Relaxed surfaces of Ag2HgGeS3Se (Pmn21)

Miller indices refer to the conventional cell with roughly a = 7.9 Å, b = 7.2 Å, c = 6.7 Å. A slab's termination, or an adsorbate's site, needn't be the most stable one. Unless it was free, the lattice is the bulk crystal's, which may come from another functional.

A (120) slab (16 Ag, 8 Ge, 8 Hg, 24 S and 8 Se atoms), relaxed in r2SCAN:
64
Lattice="6.8137 0 0 0 17.2242 0 0 0 28.6527" pbc="T T F"
S 0.795 16.18 7.366
S 4.279 1.812 7.653
Ag 3.074 16.907 7.814
Hg 6.63 1.116 8.18
S 0.818 12.957 8.912
Se 4.589 15.007 8.928
Ge 0.154 15.055 9.197
Se 1.185 2.958 9.425
Ge 3.558 2.603 9.617
Ag 3.104 12.964 9.739
S 4.207 4.684 9.842
S 0.902 9.133 10.509
Ag 6.417 4.687 10.821
S 0.84 16.165 11.022
Ag 3.196 9.691 11.132
Hg 0.444 11.566 11.073
Hg 3.456 16.021 11.108
Ag 6.765 1.457 11.282
S 4.21 1.327 11.361
S 4.497 11.783 11.397
Ag 3.712 5.252 12.205
S 1.142 5.977 12.218
Se 4.74 7.837 12.241
Ge 0.288 8.059 12.374
Ag 6.734 15.089 13.106
Ge 3.598 12.696 13.215
Se 1.217 12.751 13.274
S 4.241 14.836 13.337
Ag 3.375 2.446 13.508
S 0.855 2.143 13.637
S 1.081 9.094 14.179
Hg 0.317 4.633 14.31
Hg 3.724 9.027 14.343
S 4.488 4.565 14.473
S 4.261 11.516 15.016
Ag 6.782 11.213 15.145
S 0.834 16.047 15.316
Se 4.624 0.908 15.379
Ge 0.191 0.963 15.438
Ag 3.327 15.794 15.546
Ge 3.695 5.6 16.278
Se 1.333 5.822 16.412
S 4.548 7.683 16.435
Ag 0.305 8.407 16.447
S 1.09 1.877 17.256
S 0.803 12.333 17.292
Ag 3.358 12.202 17.37
Ag 6.603 3.968 17.521
Hg 0.049 14.863 17.544
Hg 3.851 2.094 17.58
S 4.247 14.719 17.631
Ag 3.01 8.972 17.832
S 4.309 4.526 18.144
S 0.8 8.975 18.811
Ag 6.51 0.695 18.914
Ge 0.152 11.057 19.036
Se 4.592 10.701 19.228
Ge 3.561 15.829 19.456
S 4.225 0.703 19.741
Se 1.182 15.876 19.725
Hg 3.223 12.544 20.473
Ag 6.481 13.977 20.838
S 0.873 11.848 21
S 4.202 14.704 21.286

A (010) slab (8 Ag, 4 Ge, 4 Hg, 12 S and 4 Se atoms), relaxed in r2SCAN:
32
Lattice="6.8137 0 0 0 7.8359 0 0 0 26.3058" pbc="T T F"
S 0.819 1.778 7.052
S 0.819 6.058 7.052
Ag 3.083 2.171 7.838
Ag 3.083 5.665 7.838
Se 4.625 0 8.094
Ge 0.194 0 8.267
Hg 0.433 3.918 8.423
S 4.491 3.918 8.863
S 0.955 0 10.362
Hg 3.593 0 10.524
Se 1.213 3.918 10.943
Ge 3.588 3.918 10.896
Ag 6.736 1.744 11.888
Ag 6.736 6.092 11.888
S 4.244 2.083 12.007
S 4.244 5.753 12.007
S 0.837 1.835 14.299
S 0.837 6.001 14.299
Ag 3.33 2.174 14.418
Ag 3.33 5.662 14.418
Ge 0.182 0 15.41
Se 4.62 0 15.363
Hg 0.187 3.918 15.782
S 4.362 3.918 15.944
S 1.084 0 17.443
Hg 3.84 0 17.883
Ge 3.601 3.918 18.038
Se 1.218 3.918 18.211
Ag 6.49 1.747 18.467
Ag 6.49 6.089 18.467
S 4.226 2.14 19.254
S 4.226 5.696 19.254

A (110) slab (8 Ag, 4 Ge, 4 Hg, 12 S and 4 Se atoms), relaxed in r2SCAN with the first 12 atoms held:
32
Lattice="6.8137 0 0 0 10.6051 0 0 0 23.8004" pbc="T T F"
S 0.843 5.26 10.038
Ag 3.333 4.993 10.286
S 4.25 0.757 10.915
Ag 6.74 0.485 11.158
S 0.941 8.767 11.205
Hg 3.553 8.872 11.32
Hg 0.146 4.628 12.48
Ag 3.333 2.41 12.642
S 4.348 4.733 12.595
S 0.843 2.138 12.885
Ag 6.74 8.507 13.514
S 4.25 8.24 13.762
S 4.226 0.116 7.184
S 0.781 7.869 7.609
Hg 6.552 10.139 7.828
Ag 3.059 8.671 7.868
S 3.99 3.481 8.362
Ge 3.508 1.417 8.865
Se 1.105 1.493 8.852
Ag 6.306 3.558 8.92
Se 4.581 7.256 9.529
Ge 0.137 7.345 9.687
Ge 3.544 6.155 14.114
Se 1.174 6.244 14.272
Se 4.512 1.402 14.948
Ge 0.101 1.478 14.936
Ag 2.899 9.942 14.881
S 0.583 10.019 15.439
Ag 6.466 4.829 15.932
Hg 3.145 3.361 15.973
S 4.188 5.631 16.192
S 0.819 2.779 16.616

A (230) slab (24 Ag, 12 Ge, 12 Hg, 36 S and 12 Se atoms), relaxed in r2SCAN with the first 50 atoms held:
96
Lattice="6.8137 0 0 0 27.5114 0 0 0 28.8574" pbc="T T F"
Ge 0.158 7.912 11.341
Ge 3.565 12.539 11.41
Ag 6.74 0.872 11.481
Ag 3.333 5.463 11.49
Se 1.199 12.623 11.548
S 4.25 14.678 11.454
S 0.843 19.266 11.457
Hg 0.146 21.787 11.537
S 4.348 21.868 11.671
S 0.941 8.991 13.116
Hg 3.553 9.072 13.249
Se 4.606 18.236 13.238
Ag 3.333 2.476 13.306
S 4.25 11.593 13.329
S 0.843 16.181 13.333
Ag 6.74 25.396 13.297
Ge 0.158 18.32 13.376
Ge 3.565 22.947 13.446
S 0.843 2.162 13.493
Ag 6.74 11.28 13.516
Ag 3.333 15.871 13.525
S 4.25 25.086 13.489
Hg 0.146 4.684 13.573
Se 1.199 23.031 13.584
S 4.348 4.765 13.706
S 0.941 19.399 15.151
Se 4.606 1.133 15.274
Ag 6.74 8.293 15.332
Ag 3.333 12.884 15.341
Hg 3.553 19.48 15.285
Ge 0.158 1.216 15.412
S 4.25 22.001 15.365
S 0.843 26.589 15.368
Ge 3.565 5.844 15.481
S 4.25 7.983 15.524
S 0.843 12.57 15.528
Se 1.199 5.928 15.619
Hg 0.146 15.092 15.608
Ag 6.74 21.688 15.551
Ag 3.333 26.279 15.561
S 4.348 15.173 15.741
S 0.941 2.296 17.187
Hg 3.553 2.377 17.32
Se 4.606 11.54 17.309
S 4.25 4.898 17.4
S 0.843 9.485 17.404
Ge 0.158 11.624 17.447
Ag 6.74 18.701 17.367
Ag 3.333 23.292 17.377
Ge 3.565 16.252 17.516
S 0.719 25.818 7.367
S 4.227 1.251 7.511
Ag 2.926 26.721 7.719
Hg 6.558 0.516 8.07
Se 4.537 24.958 9.05
S 0.712 22.734 9.208
S 3.994 4.321 9.325
Ge 0.1 24.86 9.302
Ge 3.474 2.206 9.396
Se 1.068 2.32 9.383
S 0.809 8.795 9.392
S 4.279 11.629 9.498
Ag 3.104 9.487 9.794
Ag 3.026 23.012 9.891
Ag 6.29 4.351 9.978
Hg 6.621 11.012 10.049
S 0.871 26.047 11.038
Se 4.605 7.821 11.186
Hg 3.513 26.135 11.2
S 4.18 1.142 11.269
S 0.879 5.793 11.359
Ag 6.579 14.699 11.76
Ag 3.117 19.778 11.84
Ag 6.524 4.386 17.017
Ag 3.172 9.464 17.098
S 4.286 18.37 17.498
S 0.773 23.021 17.589
Se 1.198 16.343 17.672
Hg 0.106 25.54 17.657
S 4.277 25.628 17.819
Hg 3.214 13.152 18.808
Ag 2.883 19.813 18.88
Ag 6.433 1.151 18.966
Ag 6.51 14.676 19.064
S 0.872 12.535 19.359
S 4.216 15.368 19.465
S 0.587 19.842 19.532
Se 4.475 21.844 19.474
Ge 0.067 21.958 19.461
S 4.119 1.43 19.65
Ge 3.507 26.815 19.556
Se 1.13 26.717 19.807
Hg 3.151 23.648 20.788
Ag 6.333 24.954 21.139
S 0.82 22.913 21.347
S 4.126 25.857 21.491
